Relaxed point defects in C7Ta8Zr3 (P-3m1)

Each is one defect in a periodic cell, named by the atoms that it adds and removes. Nearby atoms may have rearranged, and its site needn't be the most stable one. Unless it was free, the lattice is the bulk crystal's, which may come from another functional.

Cu in place of one Zr atom (C49CuTa56Zr20), relaxed in r2SCAN:
126
Lattice="-7.9434 -2.7517 0 6.3548 -5.5034 0 0 0 27.9057" pbc="T T T"
C -3.177 -5.504 0.004
C 0 -5.502 0.004
C 3.177 -5.503 0.004
C -4.765 -2.752 0.004
C -1.589 -2.752 0.005
C 1.589 -2.752 0.004
C -0.001 -0.001 0.004
Ta 0 -7.338 1.23
Ta -4.766 -4.589 1.241
Ta -1.587 -4.587 1.238
Ta 1.592 -4.585 1.241
Ta 4.763 -4.584 1.241
Ta -3.179 -1.836 1.238
Ta -0.001 -1.833 1.238
Ta -1.579 -6.427 3.673
Ta 1.578 -6.425 3.673
Ta -6.353 -3.658 3.673
Ta -3.172 -3.673 3.665
Ta 0.001 -3.662 3.665
Ta 3.177 -3.669 3.671
Ta -1.595 -0.92 3.665
C -3.169 -5.51 4.831
C 0.001 -5.472 4.787
C 3.168 -5.507 4.831
C -4.739 -2.768 4.787
C -1.589 -2.752 4.828
C 1.59 -2.742 4.831
C -0.028 -0.015 4.787
Cu 0 -7.338 5.792
Zr -4.783 -4.553 6.29
Zr -1.578 -4.62 6.289
Zr 1.569 -4.617 6.29
Zr 4.803 -4.588 6.29
Zr -3.212 -1.826 6.289
Zr 0.024 -1.808 6.289
C -3.19 -3.658 7.733
C -0.003 -3.686 7.733
C 3.177 -3.669 7.738
C -1.573 -0.912 7.733
C -1.623 -6.398 7.785
C 1.626 -6.402 7.785
C -6.357 -3.71 7.785
Ta -1.553 -8.236 8.869
Ta -3.191 -5.489 8.908
Ta -0.001 -5.544 8.869
Ta 3.197 -5.499 8.908
Ta -1.589 -2.752 8.895
Ta 1.583 -2.771 8.908
Ta -4.801 -2.731 8.869
Ta 0 -7.338 11.347
Ta -4.769 -4.585 11.338
Ta -1.589 -4.584 11.332
Ta 1.59 -4.589 11.338
Ta 4.768 -4.584 11.338
Ta -3.175 -1.835 11.332
Ta -0.002 -1.836 11.332
C -1.589 -6.42 12.497
C 1.589 -6.421 12.497
C -6.356 -3.669 12.497
C -3.176 -3.67 12.497
C 0 -3.667 12.497
C 3.177 -3.669 12.496
C -1.59 -0.918 12.497
Zr -3.178 -5.501 13.956
Zr 0 -5.502 13.959
Zr 3.18 -5.504 13.956
Zr -4.765 -2.752 13.959
Zr -1.589 -2.752 13.95
Zr 1.587 -2.754 13.956
Zr -0.001 0 13.959
C 0 -7.338 15.414
C -4.766 -4.586 15.414
C -1.589 -4.586 15.413
C 1.588 -4.587 15.414
C 4.767 -4.586 15.414
C -3.177 -1.835 15.413
C 0 -1.835 15.413
Ta -1.589 -6.42 16.578
Ta 1.589 -6.421 16.578
Ta -6.355 -3.669 16.578
Ta -3.177 -3.668 16.577
Ta -0.001 -3.669 16.577
Ta 3.177 -3.669 16.577
Ta -1.588 -0.918 16.577
Ta -3.177 -5.503 19.011
Ta 0 -5.504 19.01
Ta 3.177 -5.504 19.011
Ta -4.766 -2.752 19.01
Ta -1.589 -2.752 19.011
Ta 1.589 -2.751 19.011
Ta 0 0 19.01
C 0 -7.338 20.174
C -4.766 -4.586 20.174
C -1.589 -4.586 20.173
C 1.589 -4.586 20.174
C 4.766 -4.586 20.174
C -3.177 -1.835 20.173
C 0 -1.834 20.173
Zr -1.589 -6.421 21.63
Zr 1.589 -6.421 21.63
Zr -6.355 -3.669 21.63
Zr -3.178 -3.669 21.63
Zr 0 -3.669 21.63
Zr 3.177 -3.669 21.629
Zr -1.589 -0.917 21.63
C -3.177 -5.503 23.09
C 0 -5.504 23.09
C 3.178 -5.504 23.09
C -4.766 -2.752 23.09
C -1.589 -2.752 23.09
C 1.588 -2.752 23.09
C 0 0 23.09
Ta -4.766 -4.586 24.25
Ta -1.589 -4.586 24.25
Ta 1.589 -4.586 24.25
Ta 4.766 -4.586 24.25
Ta -3.177 -1.834 24.25
Ta 0 -1.835 24.25
Ta 0 -7.338 24.25
Ta -1.59 -6.422 26.675
Ta 1.588 -6.419 26.675
Ta -6.353 -3.669 26.675
Ta -3.175 -3.672 26.678
Ta 0.001 -3.665 26.678
Ta 3.177 -3.669 26.682
Ta -1.593 -0.918 26.678

Cu in place of one Ta atom (C49CuTa55Zr21), relaxed in r2SCAN:
126
Lattice="-7.9434 -2.7517 0 6.3548 -5.5034 0 0 0 27.9057" pbc="T T T"
C -3.166 -5.511 0.014
C 3.167 -5.506 0.014
C -1.587 -2.751 0.005
C 1.593 -2.739 0.014
Ta -1.552 -4.61 1.226
Ta 1.561 -4.605 1.22
Ta 4.801 -4.601 1.219
Ta -4.766 -4.549 1.22
Ta -3.214 -1.851 1.226
Ta 0.006 -1.79 1.226
Cu 0.003 -7.336 1.355
Ta -1.588 -6.425 3.66
Ta 1.586 -6.415 3.66
Ta -6.347 -3.666 3.66
Ta -3.176 -3.659 3.651
Ta -0.005 -3.673 3.651
Ta 3.179 -3.668 3.651
Ta -1.579 -0.919 3.651
C -3.171 -5.511 4.797
C 0 -5.493 4.809
C 3.17 -5.502 4.797
C -4.755 -2.753 4.809
C -1.587 -2.751 4.812
C 1.596 -2.743 4.797
C -0.005 -0.005 4.809
Zr 0.002 -7.337 6.281
Zr -4.763 -4.584 6.268
Zr -1.585 -4.586 6.268
Zr 1.589 -4.585 6.268
Zr 4.768 -4.587 6.268
Zr -3.177 -1.834 6.268
Zr 0.002 -1.831 6.267
C -1.586 -6.421 7.728
C 1.589 -6.419 7.728
C -6.352 -3.667 7.728
C -3.174 -3.667 7.731
C 0 -3.667 7.731
C 3.179 -3.668 7.73
C -1.587 -0.918 7.731
Ta -3.177 -5.502 8.889
Ta 0.001 -5.501 8.893
Ta 3.181 -5.501 8.889
Ta -7.942 -2.752 8.893
Ta -4.763 -2.75 8.893
Ta -1.587 -2.751 8.886
Ta 1.591 -2.752 8.889
Ta 0.002 -7.337 11.33
Ta -4.764 -4.585 11.33
Ta -1.586 -4.585 11.33
Ta 1.591 -4.585 11.33
Ta 4.768 -4.585 11.33
Ta -3.176 -1.834 11.33
Ta 0.001 -1.833 11.33
C -1.586 -6.419 12.493
C 1.591 -6.42 12.493
C -6.353 -3.667 12.493
C -3.175 -3.668 12.493
C 0.002 -3.668 12.493
C 3.179 -3.668 12.493
C -1.587 -0.916 12.493
Zr -3.175 -5.502 13.952
Zr 0.002 -5.503 13.952
Zr 3.179 -5.503 13.952
Zr -7.941 -2.75 13.951
Zr -4.764 -2.75 13.952
Zr -1.587 -2.751 13.952
Zr 1.59 -2.75 13.952
C 0.002 -7.337 15.411
C -4.764 -4.585 15.412
C -1.587 -4.585 15.411
C 1.591 -4.585 15.412
C 4.768 -4.585 15.412
C -3.176 -1.833 15.411
C 0.002 -1.833 15.411
Ta -1.586 -6.42 16.576
Ta 1.59 -6.42 16.576
Ta -6.353 -3.667 16.576
Ta -3.176 -3.668 16.575
Ta 0.002 -3.668 16.575
Ta 3.179 -3.668 16.574
Ta -1.586 -0.916 16.575
Ta -3.176 -5.503 19.012
Ta 0.001 -5.502 19.012
Ta 3.179 -5.502 19.012
Ta -7.941 -2.751 19.012
Ta -4.764 -2.75 19.012
Ta -1.587 -2.751 19.012
Ta 1.591 -2.751 19.012
C 0.002 -7.337 20.175
C -4.764 -4.585 20.176
C -1.587 -4.585 20.176
C 1.591 -4.585 20.176
C 4.768 -4.585 20.176
C -3.176 -1.833 20.176
C 0.002 -1.833 20.176
Zr -1.587 -6.418 21.63
Zr 1.592 -6.42 21.63
Zr -6.354 -3.669 21.63
Zr -3.174 -3.669 21.635
Zr 0.003 -3.666 21.635
Zr 3.179 -3.668 21.641
Zr -1.589 -0.916 21.635
C -1.586 -8.252 23.097
C -3.177 -5.501 23.093
C 0.003 -5.504 23.097
C 3.181 -5.502 23.093
C -4.766 -2.751 23.097
C -1.587 -2.751 23.094
C 1.59 -2.753 23.093
Ta 0.002 -7.337 24.251
Ta -4.765 -4.584 24.261
Ta -1.585 -4.587 24.257
Ta 1.59 -4.587 24.261
Ta 4.77 -4.585 24.261
Ta -3.178 -1.834 24.257
Ta 0.003 -1.831 24.257
Ta -3.143 -3.708 26.65
Ta 0.021 -3.619 26.65
Ta -1.638 -0.924 26.65
Ta -1.544 -6.447 26.721
Ta 1.546 -6.443 26.721
Ta 3.179 -3.668 26.69
Ta -6.351 -3.618 26.721
C 0.007 -5.443 27.889
C -4.715 -2.785 27.889
C -0.053 -0.024 27.888

Cu in place of one C atom (C48CuTa56Zr21), relaxed in r2SCAN:
126
Lattice="-7.9434 -2.7517 0 6.3548 -5.5034 0 0 0 27.9057" pbc="T T T"
Ta 0.003 -7.337 1.214
Ta -4.767 -4.584 1.209
Ta -1.587 -4.584 1.214
Ta 1.593 -4.583 1.209
Ta 4.767 -4.585 1.214
Ta -3.175 -1.833 1.21
Ta 0.003 -1.836 1.209
Ta -1.587 -6.419 3.643
Ta 1.595 -6.414 3.627
Ta -6.353 -3.676 3.633
Ta -3.182 -3.667 3.627
Ta 0.009 -3.664 3.633
Ta 3.173 -3.663 3.633
Ta -1.584 -0.923 3.627
C -3.181 -5.502 4.798
C 0.005 -5.498 4.798
C 3.177 -5.503 4.799
C -4.763 -2.752 4.799
C 1.591 -2.75 4.798
C -1.586 -2.748 4.799
C 0.005 -0.003 4.798
Zr 0.063 -7.371 6.193
Zr 4.708 -4.62 6.193
Zr -1.587 -4.515 6.193
Zr -4.757 -4.595 6.275
Zr 1.578 -4.586 6.275
Zr -3.175 -1.833 6.273
Zr 0.008 -1.822 6.274
C 1.616 -6.404 7.743
C -6.359 -3.673 7.741
C -3.201 -3.654 7.743
C 0.01 -3.67 7.741
C 3.177 -3.66 7.741
C -1.586 -0.946 7.743
Cu -1.587 -6.419 7.836
Ta 3.237 -5.49 8.888
Ta -1.605 -2.807 8.888
Ta 1.591 -2.75 8.904
Ta -4.803 -2.707 8.888
Ta -3.345 -5.401 9.011
Ta 0.175 -5.406 9.011
Ta -0.001 -0.196 9.011
Ta -3.175 -1.833 11.336
Ta 0 -7.337 11.363
Ta -4.781 -4.575 11.358
Ta -1.586 -4.587 11.363
Ta 1.608 -4.575 11.358
Ta 4.769 -4.583 11.363
Ta 0.002 -1.853 11.358
C -1.587 -6.42 12.518
C 1.596 -6.422 12.516
C -6.357 -3.667 12.53
C -3.176 -3.662 12.516
C 0.004 -3.672 12.53
C 3.182 -3.664 12.53
C -1.591 -0.92 12.516
Zr -3.175 -5.5 13.973
Zr 0.004 -5.504 13.973
Zr 3.181 -5.504 13.973
Zr -1.589 -2.751 13.973
Zr 1.591 -2.751 13.98
Zr -4.763 -2.748 13.973
Zr -0.001 0 13.973
C 0.002 -7.338 15.425
C -4.764 -4.584 15.425
C -1.586 -4.585 15.425
C 1.592 -4.585 15.426
C 4.767 -4.584 15.425
C -3.175 -1.833 15.422
C 0.001 -1.834 15.426
Ta -1.587 -6.42 16.589
Ta 1.59 -6.42 16.589
Ta -6.353 -3.667 16.589
Ta -3.175 -3.668 16.589
Ta 0.001 -3.669 16.589
Ta 3.181 -3.668 16.589
Ta -1.587 -0.916 16.589
Ta -1.587 -8.253 19.011
Ta -3.175 -5.502 19.011
Ta 0.001 -5.503 19.011
Ta 3.18 -5.502 19.011
Ta -4.764 -2.75 19.011
Ta -1.587 -2.751 19.011
Ta 1.591 -2.751 19.012
C 0.002 -7.337 20.173
C -4.764 -4.585 20.172
C -1.586 -4.585 20.173
C 1.591 -4.585 20.172
C 4.768 -4.585 20.173
C -3.175 -1.833 20.172
C 0.002 -1.833 20.172
Zr -1.587 -6.42 21.625
Zr 1.591 -6.42 21.624
Zr -6.353 -3.668 21.625
Zr -3.175 -3.668 21.624
Zr 0.002 -3.668 21.625
Zr 3.179 -3.668 21.625
Zr -1.587 -0.916 21.624
C -3.176 -5.503 23.08
C 0.002 -5.502 23.08
C 3.179 -5.502 23.081
C -7.941 -2.751 23.08
C -4.764 -2.751 23.081
C -1.586 -2.751 23.081
C 1.591 -2.751 23.08
Ta 0.002 -7.337 24.238
Ta -4.764 -4.585 24.238
Ta -1.587 -4.585 24.238
Ta 1.59 -4.585 24.238
Ta 4.768 -4.585 24.238
Ta -3.175 -1.833 24.238
Ta 0.002 -1.833 24.238
Ta -1.587 -6.419 26.659
Ta 1.59 -6.419 26.657
Ta -6.352 -3.667 26.656
Ta -3.176 -3.668 26.657
Ta 0.001 -3.668 26.656
Ta 3.179 -3.668 26.656
Ta -1.586 -0.916 26.657
C -1.587 -8.254 27.887
C -3.175 -5.502 27.887
C 0.002 -5.503 27.887
C 3.18 -5.502 27.887
C -1.587 -2.752 27.887
C 1.591 -2.751 27.886
C -4.765 -2.75 27.887
